Relaxed structures from a DFT study of an adlayer of atomic H on Si/Ti-terminated Ti5Si3(0001)

They can include metastable forms and reference structures, such as a clean host or a free molecule. Learned potentials proposed many of the starting structures, and made any amorphous part.

A slab (H24Si36Ti54, net moment 1.2 μB), relaxed in rev-vdW-DF2 with the first 48 atoms held:
114
Lattice="12.894 0 0 -6.447 11.1665 0 0 0 22.5" pbc="T T F"
Si 6.447 0.807 6
Si 2.525 1.458 6
Si 10.369 1.458 6
Ti 0 1.858 6
Ti 4.838 2.793 6
Ti 8.056 2.793 6
Si 0 4.529 6
Si 3.922 5.18 6
Si 8.972 5.18 6
Ti 6.447 5.58 6
Ti -1.609 6.515 6
Ti 1.609 6.515 6
Si 6.447 8.251 6
Si -2.525 8.902 6
Si 2.525 8.902 6
Ti 0 9.303 6
Ti -4.838 10.237 6
Ti 4.838 10.237 6
Ti 4.298 0 7.276
Ti 8.596 0 7.276
Ti -2.149 3.722 7.276
Ti 2.149 3.722 7.276
Ti -4.298 7.444 7.276
Ti 4.298 7.444 7.276
Ti 1.609 0.929 8.552
Ti 11.285 0.929 8.552
Ti 6.447 1.864 8.552
Si 3.922 2.264 8.552
Si 8.972 2.264 8.552
Si 0 2.915 8.552
Ti 4.838 4.651 8.552
Ti 8.056 4.651 8.552
Ti 0 5.586 8.552
Si -2.525 5.987 8.552
Si 2.525 5.987 8.552
Si 6.447 6.637 8.552
Ti -1.609 8.373 8.552
Ti 1.609 8.373 8.552
Ti 6.447 9.308 8.552
Si -3.922 9.709 8.552
Si 3.922 9.709 8.552
Si 0 10.36 8.552
Ti 4.298 0 9.829
Ti 8.596 0 9.829
Ti -2.149 3.722 9.829
Ti 2.149 3.722 9.829
Ti -4.298 7.444 9.829
Ti 4.298 7.444 9.829
H 6.437 11.135 9.761
Ti 6.452 5.525 11.047
Ti 1.601 6.545 11.048
Ti -4.893 10.227 11.05
Si 6.452 0.776 11.079
Si 2.504 1.444 11.074
Si 10.345 1.46 11.135
Ti -0.023 1.838 11.092
Ti 4.844 2.792 11.137
Ti 8.031 2.81 11.067
Si 0.008 4.537 11.089
Si 9.004 5.205 11.118
Ti -1.558 6.567 11.089
Si 6.43 8.181 11.1
Si -2.55 8.931 11.145
Si 2.565 8.94 11.067
Ti 0.009 9.296 11.056
Ti 4.866 10.236 11.054
Si 3.903 5.193 11.156
H 6.488 3.628 12.036
H 0.119 7.512 11.966
H 6.459 11.078 12.097
Ti 2.133 3.643 12.417
Ti -2.09 3.748 12.424
Ti 4.304 0.135 12.465
Ti 4.222 7.517 12.509
Ti 8.568 7.481 12.472
Ti 2.121 11.159 12.499
Ti 6.503 1.963 13.39
Si 6.368 6.671 13.447
Ti 1.451 8.247 13.378
Ti 6.503 9.453 13.416
Ti 7.969 4.584 13.538
Si -0.088 10.38 13.482
Ti 1.542 0.916 13.597
Ti 11.345 0.994 13.579
Si 9.149 2.263 13.583
Ti 4.802 4.619 13.644
Ti -0.041 5.621 13.585
Si 2.576 5.834 13.569
Si -2.697 5.895 13.647
Ti -1.644 8.295 13.604
Si -3.742 9.725 13.583
Si 3.95 9.805 13.62
Si 0.014 3.077 13.691
Si 3.778 2.248 13.823
H -0.066 7.419 14.023
H 7.491 7.881 14.036
H 3.305 8.194 14.041
H 7.498 0.407 14.072
H 6.375 3.683 14.123
H 6.372 11.159 14.194
H 8.13 2.922 14.68
H 6.521 5.589 14.689
H 1.495 6.441 14.655
H 0.027 9.27 14.675
H -4.84 10.315 14.657
H 10.107 1.634 14.824
H -0.01 1.855 14.771
H 9.117 5.271 14.842
H 3.62 5.392 14.844
H -1.646 6.515 14.758
H -2.819 9.037 14.842
H 2.66 1.594 14.943
H 0.039 4.304 14.893
H 4.32 3.255 14.961

A slab (H30Si36Ti54, net moment 1.1 μB), relaxed in rev-vdW-DF2 with the first 48 atoms held:
120
Lattice="12.894 0 0 -6.447 11.1665 0 0 0 22.5" pbc="T T F"
Si 6.447 0.807 6
Si 2.525 1.458 6
Si 10.369 1.458 6
Ti 0 1.858 6
Ti 4.838 2.793 6
Ti 8.056 2.793 6
Si 0 4.529 6
Si 3.922 5.18 6
Si 8.972 5.18 6
Ti 6.447 5.58 6
Ti -1.609 6.515 6
Ti 1.609 6.515 6
Si 6.447 8.251 6
Si -2.525 8.902 6
Si 2.525 8.902 6
Ti 0 9.303 6
Ti -4.838 10.237 6
Ti 4.838 10.237 6
Ti 4.298 0 7.276
Ti 8.596 0 7.276
Ti -2.149 3.722 7.276
Ti 2.149 3.722 7.276
Ti -4.298 7.444 7.276
Ti 4.298 7.444 7.276
Ti 1.609 0.929 8.552
Ti 11.285 0.929 8.552
Ti 6.447 1.864 8.552
Si 3.922 2.264 8.552
Si 8.972 2.264 8.552
Si 0 2.915 8.552
Ti 4.838 4.651 8.552
Ti 8.056 4.651 8.552
Ti 0 5.586 8.552
Si -2.525 5.987 8.552
Si 2.525 5.987 8.552
Si 6.447 6.637 8.552
Ti -1.609 8.373 8.552
Ti 1.609 8.373 8.552
Ti 6.447 9.308 8.552
Si -3.922 9.709 8.552
Si 3.922 9.709 8.552
Si 0 10.36 8.552
Ti 4.298 0 9.829
Ti 8.596 0 9.829
Ti -2.149 3.722 9.829
Ti 2.149 3.722 9.829
Ti -4.298 7.444 9.829
Ti 4.298 7.444 9.829
H 6.447 3.724 8.589
H 6.447 11.163 9.734
H -0.002 7.439 9.822
H 6.447 3.716 10.656
Ti 0.003 9.3 11.024
Si 2.533 1.455 11.099
Si 10.356 1.456 11.111
Ti -0.007 1.792 11.059
Ti 8.042 2.807 11.133
Si 0.003 4.493 11.121
Si 3.903 5.175 11.145
Ti 6.442 5.535 11.144
Ti -1.578 6.537 11.057
Ti 1.581 6.535 11.055
Si 6.448 8.221 11.125
Si -2.546 8.917 11.106
Si 2.547 8.921 11.096
Ti -4.896 10.261 11.061
Ti 4.888 10.257 11.076
Si 6.462 0.777 11.154
Ti 4.864 2.797 11.155
Si 8.985 5.197 11.15
H 0.018 0.021 12.015
Ti 4.307 0.012 12.445
Ti 2.183 3.662 12.449
Ti 10.722 3.699 12.441
H 0.007 7.436 12.368
Ti 4.281 7.425 12.412
Ti -4.293 7.468 12.46
Ti 2.195 11.158 12.492
H 6.425 3.809 12.78
Ti 6.439 1.998 13.538
Ti -0.006 5.669 13.539
Ti -1.583 8.334 13.549
Ti 1.583 8.303 13.541
Si 0.014 10.446 13.514
Ti 1.508 0.886 13.576
Ti 11.308 0.979 13.573
Si 0.006 3.098 13.619
Ti 4.847 4.608 13.629
Ti 8.015 4.644 13.614
Si -2.593 5.885 13.643
Si 2.587 5.852 13.628
Si 6.425 6.767 13.636
Ti 6.433 9.336 13.619
Si -3.804 9.686 13.63
Si 3.839 2.078 13.747
Si 9.011 2.179 13.676
Si 3.858 9.543 13.735
H 3.203 7.441 13.933
H 3.244 3.636 13.998
H 9.624 3.737 13.966
H -3.18 7.46 13.965
H 3.31 11.117 14.023
H 6.376 11.15 14.121
H 0.006 8.989 14.517
H -1.345 6.623 14.634
H 1.363 6.599 14.629
H -0.016 1.859 14.702
H 5.086 2.862 14.693
H 7.789 2.909 14.676
H 6.435 5.419 14.674
H -4.844 10.277 14.748
H -0.001 4.298 14.836
H -2.636 9.194 14.843
H 2.705 1.607 14.907
H 10.167 1.771 14.867
H 3.663 5.452 14.883
H 9.198 5.481 14.878
H 6.479 7.939 14.875
H 2.66 9.091 14.887
H 4.958 9.651 14.909

A slab (H30Si36Ti54, net moment 1.4 μB), relaxed in rev-vdW-DF2 with the first 48 atoms held:
120
Lattice="12.894 0 0 -6.447 11.1665 0 0 0 22.5" pbc="T T F"
Si 6.447 0.807 6
Si 2.525 1.458 6
Si 10.369 1.458 6
Ti 0 1.858 6
Ti 4.838 2.793 6
Ti 8.056 2.793 6
Si 0 4.529 6
Si 3.922 5.18 6
Si 8.972 5.18 6
Ti 6.447 5.58 6
Ti -1.609 6.515 6
Ti 1.609 6.515 6
Si 6.447 8.251 6
Si -2.525 8.902 6
Si 2.525 8.902 6
Ti 0 9.303 6
Ti -4.838 10.237 6
Ti 4.838 10.237 6
Ti 4.298 0 7.276
Ti 8.596 0 7.276
Ti -2.149 3.722 7.276
Ti 2.149 3.722 7.276
Ti -4.298 7.444 7.276
Ti 4.298 7.444 7.276
Ti 1.609 0.929 8.552
Ti 11.285 0.929 8.552
Ti 6.447 1.864 8.552
Si 3.922 2.264 8.552
Si 8.972 2.264 8.552
Si 0 2.915 8.552
Ti 4.838 4.651 8.552
Ti 8.056 4.651 8.552
Ti 0 5.586 8.552
Si -2.525 5.987 8.552
Si 2.525 5.987 8.552
Si 6.447 6.637 8.552
Ti -1.609 8.373 8.552
Ti 1.609 8.373 8.552
Ti 6.447 9.308 8.552
Si -3.922 9.709 8.552
Si 3.922 9.709 8.552
Si 0 10.36 8.552
Ti 4.298 0 9.829
Ti 8.596 0 9.829
Ti -2.149 3.722 9.829
Ti 2.149 3.722 9.829
Ti -4.298 7.444 9.829
Ti 4.298 7.444 9.829
H 6.447 3.723 8.717
H 6.445 11.162 9.83
H 6.444 3.725 10.807
Ti -0.004 1.819 11.048
Ti 0.005 9.254 11.047
Ti -4.855 10.237 11.015
Ti 4.868 10.253 11.037
Si 6.453 0.801 11.13
Si 2.524 1.453 11.093
Si 10.363 1.463 11.105
Ti 4.844 2.798 11.139
Ti 8.052 2.806 11.13
Si 0 4.494 11.141
Si 3.909 5.18 11.141
Si 8.972 5.196 11.134
Ti 6.441 5.569 11.146
Ti -1.569 6.536 11.057
Ti 1.563 6.542 11.054
Si 6.449 8.23 11.133
Si -2.536 8.906 11.121
Si 2.546 8.912 11.132
H 0 7.443 11.688
Ti 8.619 0.005 12.437
H 12.857 0.043 12.424
Ti 2.174 3.675 12.442
Ti 10.711 3.713 12.43
Ti -2.14 11.156 12.43
Ti 4.264 7.421 12.463
Ti -4.249 7.457 12.488
H 6.438 3.772 12.929
Ti 1.488 0.9 13.527
Ti 6.437 9.405 13.539
Ti 11.33 0.911 13.574
Ti 6.443 1.942 13.611
Si -0.012 3.045 13.597
Ti 4.845 4.603 13.637
Ti 8.027 4.638 13.629
Ti -0.009 5.606 13.626
Si 6.44 6.795 13.634
Ti -1.619 8.447 13.609
Ti 1.597 8.396 13.607
Si 3.878 9.618 13.623
Si -3.868 9.727 13.591
Si 0.013 10.543 13.637
Si 3.826 2.073 13.726
Si 9.042 2.158 13.695
Si 2.567 5.835 13.709
Si -2.577 5.864 13.734
H 9.72 0.012 13.936
H -0.026 7.462 13.883
H 3.235 3.661 13.985
H 9.65 3.752 13.971
H -3.158 7.446 14.027
H 3.159 7.407 13.981
H -0.023 1.654 14.627
H 5.098 10.35 14.64
H -5.068 10.387 14.627
H 5.036 2.82 14.727
H 7.839 2.869 14.718
H 6.446 5.42 14.669
H 0.01 9.292 14.709
H 6.49 7.955 14.834
H 6.463 0.55 14.879
H 2.718 1.611 14.879
H 10.158 1.746 14.889
H -0.007 4.214 14.866
H 3.71 5.401 14.92
H 9.15 5.43 14.926
H -1.466 6.118 14.895
H 1.462 6.223 14.853
H 2.743 9.196 14.861
H -2.724 9.282 14.851

A slab (H30Si36Ti54, net moment 1.2 μB), relaxed in rev-vdW-DF2 with the first 48 atoms held:
120
Lattice="12.894 0 0 -6.447 11.1665 0 0 0 22.5" pbc="T T F"
Si 6.447 0.807 6
Si 2.525 1.458 6
Si 10.369 1.458 6
Ti 0 1.858 6
Ti 4.838 2.793 6
Ti 8.056 2.793 6
Si 0 4.529 6
Si 3.922 5.18 6
Si 8.972 5.18 6
Ti 6.447 5.58 6
Ti -1.609 6.515 6
Ti 1.609 6.515 6
Si 6.447 8.251 6
Si -2.525 8.902 6
Si 2.525 8.902 6
Ti 0 9.303 6
Ti -4.838 10.237 6
Ti 4.838 10.237 6
Ti 4.298 0 7.276
Ti 8.596 0 7.276
Ti -2.149 3.722 7.276
Ti 2.149 3.722 7.276
Ti -4.298 7.444 7.276
Ti 4.298 7.444 7.276
Ti 1.609 0.929 8.552
Ti 11.285 0.929 8.552
Ti 6.447 1.864 8.552
Si 3.922 2.264 8.552
Si 8.972 2.264 8.552
Si 0 2.915 8.552
Ti 4.838 4.651 8.552
Ti 8.056 4.651 8.552
Ti 0 5.586 8.552
Si -2.525 5.987 8.552
Si 2.525 5.987 8.552
Si 6.447 6.637 8.552
Ti -1.609 8.373 8.552
Ti 1.609 8.373 8.552
Ti 6.447 9.308 8.552
Si -3.922 9.709 8.552
Si 3.922 9.709 8.552
Si 0 10.36 8.552
Ti 4.298 0 9.829
Ti 8.596 0 9.829
Ti -2.149 3.722 9.829
Ti 2.149 3.722 9.829
Ti -4.298 7.444 9.829
Ti 4.298 7.444 9.829
H 6.447 3.723 8.727
H 0.001 7.443 9.84
H 6.445 11.163 9.825
H 6.444 3.729 10.817
Ti -1.586 6.527 11.037
Ti 1.581 6.532 11.034
Ti -4.848 10.237 11.03
Ti 4.866 10.257 11.044
Si 6.452 0.802 11.141
Si 2.523 1.454 11.092
Si 10.363 1.464 11.107
Ti -0.005 1.819 11.06
Ti 4.845 2.802 11.147
Ti 8.05 2.81 11.137
Si 0 4.496 11.133
Ti 6.441 5.573 11.144
Si 6.448 8.241 11.114
Si -2.53 8.909 11.112
Si 2.543 8.914 11.12
Ti 0.007 9.283 11.05
Si 3.905 5.182 11.163
Si 8.977 5.198 11.157
Ti 4.3 0.003 12.428
Ti 8.621 0.01 12.435
H 12.857 0.043 12.429
Ti 10.707 3.705 12.448
Ti 4.288 7.439 12.439
H 0.004 7.488 12.423
Ti 2.181 3.665 12.455
Ti -4.279 7.476 12.457
H 6.439 3.753 12.957
Ti 1.487 0.895 13.534
Ti -0.007 5.676 13.539
Ti 6.435 9.408 13.537
Ti 11.332 0.91 13.581
Ti 6.441 1.919 13.625
Si -0.01 3.069 13.602
Ti 4.847 4.603 13.647
Ti 8.027 4.638 13.638
Si -2.585 5.901 13.638
Si 2.576 5.865 13.625
Si 6.439 6.796 13.642
Ti 1.561 8.341 13.564
Ti -1.569 8.371 13.562
Si -3.838 9.707 13.609
Si 0.01 10.502 13.604
Si 9.036 2.149 13.717
Si 3.849 9.596 13.65
Si 3.829 2.065 13.754
H 3.163 7.427 13.934
H 3.271 11.163 13.94
H 3.248 3.642 13.996
H 9.632 3.725 13.985
H -3.165 7.477 13.962
H -0.022 1.662 14.628
H -1.333 6.639 14.63
H 1.33 6.619 14.627
H 0.003 9.111 14.609
H 5.095 10.345 14.64
H -5.062 10.378 14.627
H 5.044 2.807 14.746
H 7.828 2.855 14.734
H 6.445 5.432 14.68
H -0.014 4.242 14.818
H 6.487 7.958 14.838
H -2.696 9.268 14.829
H 6.458 0.468 14.864
H 2.713 1.602 14.898
H 10.156 1.729 14.906
H 3.664 5.454 14.881
H 9.204 5.492 14.881
H 2.728 9.176 14.861

A slab (H34Si36Ti54, net moment 1.2 μB), relaxed in rev-vdW-DF2 with the first 48 atoms held:
124
Lattice="12.894 0 0 -6.447 11.1665 0 0 0 22.5" pbc="T T F"
Si 6.447 0.807 6
Si 2.525 1.458 6
Si 10.369 1.458 6
Ti 0 1.858 6
Ti 4.838 2.793 6
Ti 8.056 2.793 6
Si 0 4.529 6
Si 3.922 5.18 6
Si 8.972 5.18 6
Ti 6.447 5.58 6
Ti -1.609 6.515 6
Ti 1.609 6.515 6
Si 6.447 8.251 6
Si -2.525 8.902 6
Si 2.525 8.902 6
Ti 0 9.303 6
Ti -4.838 10.237 6
Ti 4.838 10.237 6
Ti 4.298 0 7.276
Ti 8.596 0 7.276
Ti -2.149 3.722 7.276
Ti 2.149 3.722 7.276
Ti -4.298 7.444 7.276
Ti 4.298 7.444 7.276
Ti 1.609 0.929 8.552
Ti 11.285 0.929 8.552
Ti 6.447 1.864 8.552
Si 3.922 2.264 8.552
Si 8.972 2.264 8.552
Si 0 2.915 8.552
Ti 4.838 4.651 8.552
Ti 8.056 4.651 8.552
Ti 0 5.586 8.552
Si -2.525 5.987 8.552
Si 2.525 5.987 8.552
Si 6.447 6.637 8.552
Ti -1.609 8.373 8.552
Ti 1.609 8.373 8.552
Ti 6.447 9.308 8.552
Si -3.922 9.709 8.552
Si 3.922 9.709 8.552
Si 0 10.36 8.552
Ti 4.298 0 9.829
Ti 8.596 0 9.829
Ti -2.149 3.722 9.829
Ti 2.149 3.722 9.829
Ti -4.298 7.444 9.829
Ti 4.298 7.444 9.829
H 6.433 3.724 9.796
H -6.416 11.146 9.821
Si 10.4 1.429 11.036
Ti 0.039 1.831 11.01
Ti 4.849 2.787 11.05
Ti 8.085 2.769 11.013
Ti 6.442 5.551 11.041
Ti -1.518 6.56 10.981
Ti 0.011 9.268 11.028
Ti 4.897 10.208 11.015
Si 6.472 0.778 11.098
Si 2.555 1.479 11.119
Si 3.873 5.204 11.11
Si 8.992 5.18 11.103
Ti 1.549 6.562 11.08
Si 6.474 8.198 11.145
Si -2.546 8.921 11.119
Ti -4.884 10.271 11.077
Si -0.036 4.47 11.204
Si 2.578 8.963 11.203
H 0.01 7.5 11.705
Ti 4.335 0.022 12.425
H 6.324 3.84 12.364
H -6.356 11.125 12.385
Ti 10.548 3.521 12.502
Ti 2.159 3.757 12.48
Ti -4.199 7.403 12.481
Ti 4.319 7.406 12.469
Ti 8.684 0.284 12.574
H -1.471 6.61 12.846
Ti 6.391 2.108 13.338
Si 0.068 10.428 13.358
Si -0.049 3.028 13.486
Ti 7.845 4.614 13.486
Si 2.446 6.04 13.467
Si 3.802 9.665 13.523
Ti 11.476 0.812 13.569
Ti 1.59 0.927 13.554
Si 3.807 2.2 13.558
Ti 4.852 4.653 13.637
Ti -0.153 5.589 13.642
Si 6.529 6.785 13.561
Ti -1.574 8.4 13.553
Ti 1.54 8.395 13.619
Ti 6.463 9.337 13.561
Si -3.8 9.683 13.58
H 5.418 0.447 13.985
H 1.579 2.809 13.964
Si -2.793 5.574 13.991
H -3.096 7.207 14.002
H 4.829 8.388 13.964
H 9.785 0.267 14.104
H 7.862 1.096 14.096
H 10.925 2.574 14.073
H 2.984 4.455 14.073
H 4.151 6.359 14.052
H -0.035 7.424 14.106
Si 8.993 2.416 14.237
H -0.002 1.583 14.584
H 4.988 2.897 14.573
H 7.394 3.183 14.584
H 6.436 5.414 14.606
H -4.97 10.338 14.627
H 5.137 10.373 14.595
H -0.036 9.4 14.656
H 2.911 1.54 14.827
H -0.143 4.116 14.786
H 1.8 6.657 14.812
H 6.58 7.921 14.838
H -2.697 9.175 14.833
H 2.807 9.158 14.803
H -1.6 5.878 15.021
H 8.938 5.212 15.056
H 11.124 1.006 15.247
H 4.43 4.869 15.318
H 9.161 2.18 15.698

A slab (H34Si36Ti54, net moment 1.2 μB), relaxed in rev-vdW-DF2 with the first 48 atoms held:
124
Lattice="12.894 0 0 -6.447 11.1665 0 0 0 22.5" pbc="T T F"
Si 6.447 0.807 6
Si 2.525 1.458 6
Si 10.369 1.458 6
Ti 0 1.858 6
Ti 4.838 2.793 6
Ti 8.056 2.793 6
Si 0 4.529 6
Si 3.922 5.18 6
Si 8.972 5.18 6
Ti 6.447 5.58 6
Ti -1.609 6.515 6
Ti 1.609 6.515 6
Si 6.447 8.251 6
Si -2.525 8.902 6
Si 2.525 8.902 6
Ti 0 9.303 6
Ti -4.838 10.237 6
Ti 4.838 10.237 6
Ti 4.298 0 7.276
Ti 8.596 0 7.276
Ti -2.149 3.722 7.276
Ti 2.149 3.722 7.276
Ti -4.298 7.444 7.276
Ti 4.298 7.444 7.276
Ti 1.609 0.929 8.552
Ti 11.285 0.929 8.552
Ti 6.447 1.864 8.552
Si 3.922 2.264 8.552
Si 8.972 2.264 8.552
Si 0 2.915 8.552
Ti 4.838 4.651 8.552
Ti 8.056 4.651 8.552
Ti 0 5.586 8.552
Si -2.525 5.987 8.552
Si 2.525 5.987 8.552
Si 6.447 6.637 8.552
Ti -1.609 8.373 8.552
Ti 1.609 8.373 8.552
Ti 6.447 9.308 8.552
Si -3.922 9.709 8.552
Si 3.922 9.709 8.552
Si 0 10.36 8.552
Ti 4.298 0 9.829
Ti 8.596 0 9.829
Ti -2.149 3.722 9.829
Ti 2.149 3.722 9.829
Ti -4.298 7.444 9.829
Ti 4.298 7.444 9.829
H 6.445 3.731 9.793
H -6.419 11.146 9.802
Si 10.391 1.427 11.024
Ti 0.03 1.823 11.02
Ti 4.846 2.795 10.997
Ti 8.081 2.768 11.014
Ti 0 9.255 11.048
Ti 4.903 10.215 11.012
Si 6.465 0.769 11.1
Si 2.564 1.483 11.136
Si 3.871 5.214 11.104
Si 8.999 5.173 11.102
Ti 6.449 5.539 11.061
Ti -1.577 6.534 11.078
Ti 1.532 6.562 11.091
Si 6.47 8.198 11.122
Si -2.551 8.934 11.106
Ti -4.886 10.264 11.07
Si -0.033 4.468 11.173
Si 2.576 8.96 11.203
H -0.055 7.466 11.955
H -6.412 11.133 12.287
H 6.405 3.862 12.353
Ti -4.201 7.428 12.44
Ti 4.307 0.026 12.491
Ti 10.581 3.487 12.488
Ti 2.152 3.769 12.484
Ti 4.341 7.41 12.469
Ti 8.682 0.284 12.568
Ti 6.425 2.14 13.332
Si 3.872 2.289 13.381
Si 0.072 10.416 13.371
Si -0.027 3.045 13.539
Ti 7.938 4.662 13.486
Si 2.48 6.051 13.456
Ti -1.603 8.327 13.528
Ti 6.471 9.348 13.55
Si 3.8 9.665 13.521
Ti 11.478 0.822 13.559
Ti 1.604 0.938 13.645
Ti 4.903 4.694 13.613
Ti -0.12 5.622 13.593
Si 6.563 6.802 13.585
Ti 1.532 8.385 13.609
Si -3.83 9.63 13.635
Si -2.657 5.72 13.706
H 3.22 0.05 14.049
H 5.45 0.373 14.021
H 1.627 2.806 14.031
H 3.005 4.5 14.05
H -3.163 7.335 13.995
H 4.833 8.4 13.96
H 9.791 0.254 14.096
H 7.894 1.125 14.092
H 10.966 2.583 14.079
H 4.189 6.386 14.06
H -0.043 7.423 14.132
Si 9.022 2.437 14.247
H 4.997 2.937 14.507
H -0.004 1.605 14.595
H 7.424 3.222 14.568
H 6.489 5.447 14.616
H -5.054 10.298 14.64
H 5.153 10.385 14.581
H 0.04 9.396 14.667
H -0.11 4.168 14.797
H 1.786 6.641 14.79
H 6.575 7.961 14.85
H -2.679 9.161 14.838
H 2.808 9.155 14.792
H 9.09 5.273 14.86
H -1.552 5.952 14.872
H 11.127 0.996 15.239
H 2.223 1.328 15.229
H 4.468 4.861 15.293
H 9.177 2.179 15.705
